Relaxed surfaces of LaNbO4 (P21/c)

Miller indices refer to the conventional cell with roughly a = 7.7 Å, b = 5.6 Å, c = 7.8 Å, beta = 101.3°. A slab's termination, or an adsorbate's site, needn't be the most stable one. Unless it was free, the lattice is the bulk crystal's, which may come from another functional.

A (012) slab (16 La, 16 Nb and 64 O atoms), relaxed in r2SCAN:
96
Lattice="7.6163 0 0 -1.4823 13.5556 0 0 0 28.105" pbc="T T F"
O 2.182 3.789 7.83
O 6.075 12.779 7.869
O 1.741 10.383 8.291
O 6.52 9.598 8.469
O 6.518 4.611 8.645
O 4.725 7.055 8.587
O 5.029 0.527 8.784
O 7.292 1.775 9.123
Nb 1.306 2.779 9.069
O 0.076 7.156 9.08
Nb 0.55 9.205 9.131
La 1.744 12.663 9.143
La 2.447 6.013 9.221
La 5.026 2.813 9.298
Nb 5.305 13.243 9.349
La 4.324 9.432 9.388
Nb 6.063 6.149 9.536
O 2.606 1.606 9.689
O 2.331 8.226 9.817
O 4.103 11.782 9.869
O 4.358 5.055 10.19
O 1.342 4.031 10.383
O -0.67 12.617 10.438
O 0.464 10.003 10.808
O 5.712 8.011 10.99
O 6.742 5.437 11.429
O 1.715 12.733 11.397
O 6.386 0.395 11.611
O 4.792 2.694 11.636
O 1.975 6.101 11.696
O 3.768 9.685 11.859
Nb -0.018 11.735 12.092
Nb 0.714 4.774 12.309
La 1.797 8.46 12.304
La 2.466 1.515 12.358
O 0.044 2.814 12.411
O 6.046 10.703 12.543
La 3.629 11.97 12.53
La 4.306 5.066 12.574
Nb 5.388 8.738 12.67
Nb 6.065 1.77 12.791
O 2.374 3.795 13.025
O 1.301 10.775 13.171
O 4.148 7.427 13.269
O -0.245 13.116 13.33
O 4.406 0.802 13.447
O -0.617 8.086 13.55
O 0.479 5.471 14.021
O 5.655 3.573 14.084
O 6.751 0.959 14.555
O 1.728 8.243 14.658
O 1.986 1.618 14.836
O 4.897 9.485 14.775
O 3.35 11.825 14.934
O 3.76 5.25 15.08
Nb 0.069 7.275 15.314
Nb 0.746 0.306 15.435
La 1.828 3.979 15.531
La 1.022 10.63 15.575
O 6.222 11.898 15.562
O 6.09 6.231 15.694
La 3.668 7.53 15.747
La 4.337 0.585 15.801
Nb 5.42 4.271 15.796
Nb 4.67 10.866 16.013
O 0.884 12.915 16.246
O 4.159 2.944 16.409
O 1.342 6.351 16.469
O -0.252 8.65 16.494
O 7.008 3.608 16.676
O 2.936 9.867 16.708
O 0.422 1.034 17.115
O 4.187 12.597 17.297
O 4.792 5.014 17.722
O 5.322 9.984 17.667
O 1.776 3.99 17.915
O 0.549 10.818 18.236
O 3.803 0.819 18.288
O 3.528 7.439 18.416
Nb 0.071 2.896 18.569
La 0.328 13.169 18.717
La 1.108 6.232 18.807
Nb -0.653 9.358 18.756
La 3.687 3.032 18.884
O 6.058 1.889 19.025
Nb 4.828 6.266 19.036
O 6.458 7.27 18.982
La 2.908 9.938 18.962
Nb 4.101 13.395 18.974
O 1.105 8.518 19.321
O 1.409 1.99 19.518
O -0.384 4.434 19.46
O 5.748 13.003 19.636
O 2.911 12.217 19.814
O 6.193 9.822 20.236
O 3.952 5.256 20.275

A (10-2) slab (12 La, 12 Nb and 48 O atoms), relaxed in r2SCAN:
72
Lattice="5.5293 0 0 0 15.8282 0 0 0 26.5" pbc="T T F"
O 2.13 6.632 7.817
O 0.634 14.546 7.817
La 3.979 5.136 8.375
La 4.315 13.05 8.375
O 2.715 3.301 8.769
O 0.05 11.216 8.769
O 2.59 0.596 8.858
O 0.175 8.51 8.858
O 5.283 3.133 8.995
O 3.011 11.047 8.995
Nb 1.517 7.266 9.401
Nb 1.247 15.18 9.401
Nb 3.92 1.948 9.517
Nb 4.374 9.862 9.517
O 0.123 5.903 9.837
O 2.642 13.817 9.837
O 5.193 0.458 9.903
O 3.101 8.372 9.903
O 2.755 5.744 10.262
O 0.01 13.658 10.262
La 1.36 3.854 10.79
La 1.405 11.768 10.79
O 3.529 2.483 11.221
O 4.765 10.397 11.221
O 1.891 0.033 11.562
O 0.874 7.947 11.562
La 4.257 6.643 11.886
La 4.037 14.557 11.886
O 5.406 4.699 12.462
O 2.888 12.613 12.462
O 0.372 2.173 12.681
O 2.393 10.087 12.681
O 2.779 4.439 12.871
O 5.515 12.353 12.871
Nb 4.211 3.241 13.247
Nb 4.083 11.155 13.247
Nb 1.447 0.652 13.253
Nb 1.318 8.566 13.253
O 2.75 7.369 13.629
O 0.015 15.283 13.629
O 3.136 1.72 13.819
O 5.158 9.634 13.819
O 0.124 7.108 14.038
O 2.641 15.022 14.038
La 1.273 5.164 14.614
La 1.492 13.078 14.614
O 4.655 3.86 14.938
O 3.639 11.774 14.938
O 0.765 1.41 15.279
O 2 9.324 15.279
La 4.125 0.039 15.71
La 4.169 7.953 15.71
O 2.775 6.063 16.238
O 5.519 13.977 16.238
O 2.428 3.435 16.597
O 0.337 11.35 16.597
O 5.407 5.904 16.663
O 2.887 13.818 16.663
Nb 1.155 1.945 16.983
Nb 1.61 9.859 16.983
Nb 4.012 4.541 17.099
Nb 4.282 12.455 17.099
O 2.518 0.76 17.505
O 0.246 8.674 17.505
O 5.354 3.297 17.642
O 2.94 11.212 17.642
O 5.479 0.592 17.731
O 2.815 8.506 17.731
La 1.55 6.671 18.125
La 1.215 14.585 18.125
O 3.399 5.176 18.683
O 4.895 13.09 18.683

A (100) slab (8 La, 8 Nb and 32 O atoms), relaxed in r2SCAN:
48
Lattice="5.5293 0 0 0 7.9786 0 0 0 28.8555" pbc="T T F"
O 2.813 1.972 7.892
O 5.481 5.962 7.892
O 0.086 2.267 8.234
O 2.679 6.256 8.234
La 1.343 0.21 8.559
La 1.422 4.199 8.559
Nb 4.059 2.177 9.299
Nb 4.235 6.166 9.299
O 4.562 0.091 9.367
O 3.732 4.081 9.367
O 2.342 1.54 10.354
O 0.423 5.53 10.354
O 5.108 2.333 11.056
O 3.186 6.322 11.056
O 1.878 3.795 11.912
O 0.887 7.784 11.912
Nb 1.243 1.663 11.976
Nb 1.521 5.653 11.976
O 2.69 1.573 13.237
O 0.075 5.562 13.237
La 4.069 3.66 13.25
La 4.225 7.65 13.25
O 0.058 1.847 13.578
O 2.706 5.836 13.578
O 2.823 3.557 15.278
O 5.471 7.547 15.278
La 1.304 1.744 15.605
O 5.455 3.832 15.618
La 1.46 5.733 15.605
O 2.839 7.821 15.618
O 4.643 1.61 16.944
Nb 4.008 3.741 16.88
O 3.651 5.599 16.944
Nb 4.286 7.73 16.88
O 2.344 3.072 17.799
O 0.421 7.061 17.799
O 5.107 3.864 18.501
O 3.187 7.853 18.501
O 0.968 1.324 19.489
O 1.797 5.313 19.489
Nb 1.294 3.227 19.556
Nb 1.47 7.216 19.556
La 4.186 1.205 20.296
La 4.108 5.195 20.296
O 2.851 3.138 20.621
O 5.443 7.127 20.621
O 0.048 3.432 20.963
O 2.717 7.421 20.963

A (011) slab (12 La, 12 Nb and 48 O atoms), relaxed in r2SCAN:
72
Lattice="7.6163 0 0 -1.4823 9.5935 0 0 0 30.3536" pbc="T T F"
O 1.829 7.873 7.803
O -1.147 7.894 8.26
Nb 0.498 7.508 8.972
La 4.126 7.672 8.986
O 4.647 5.373 9.077
O 0.058 5.607 9.48
O 2.733 1.997 9.76
O 6.443 3.125 9.851
O 2.328 6.773 10.105
La 2.42 4.464 10.187
Nb 6.018 4.841 10.273
O 0.525 8.84 10.38
O 5.733 7.013 11.003
Nb 1.749 1.182 11.076
O 3.813 8.947 11.127
La 5.287 1.743 11.378
O 4.446 4.103 11.361
O 7.528 0.536 11.56
O 1.331 2.888 11.848
La 1.917 7.813 12.191
O 3.035 0.757 12.345
O 6.857 4.701 12.258
Nb 5.459 8.313 12.273
O 2.094 5.379 12.43
O 4.166 7.36 13.323
Nb 0.762 4.336 13.359
O -0.615 8.003 13.387
O 4.965 2.474 13.578
La 4.363 4.86 13.664
O 6.426 0.218 14.197
O 0.13 2.687 14.369
O 2.459 3.735 14.474
O 1.702 8.464 14.507
La 2.43 1.407 14.672
O 0.462 5.643 14.672
Nb 6.086 1.863 14.991
Nb 0.048 7.73 15.363
O 5.672 3.95 15.682
La 3.704 8.187 15.681
O 4.432 1.13 15.846
O 3.675 5.858 15.88
O 6.004 6.906 15.984
O -0.292 9.376 16.157
La 1.771 4.733 16.69
O 1.169 7.119 16.776
O 6.749 1.591 16.967
O 1.968 2.234 17.031
Nb 5.372 5.258 16.994
O 4.04 4.215 17.924
O 3.099 8.836 18.009
Nb 0.675 1.28 18.081
O -0.722 4.893 18.096
La 4.217 1.781 18.163
O 4.803 6.706 18.506
O -1.394 9.058 18.794
O 1.688 5.49 18.993
La 0.847 7.851 18.975
O 2.321 0.646 19.227
Nb 4.385 8.412 19.278
O 0.401 2.58 19.35
O 5.609 0.753 19.974
Nb 0.116 4.752 20.08
O 3.806 2.821 20.248
La 3.714 5.13 20.167
O -0.309 6.468 20.503
O 3.401 7.597 20.593
O 6.076 3.987 20.874
O 1.487 4.221 21.277
La 2.008 1.921 21.367
Nb 5.636 2.086 21.381
O 7.281 1.7 22.094
O 4.305 1.721 22.55
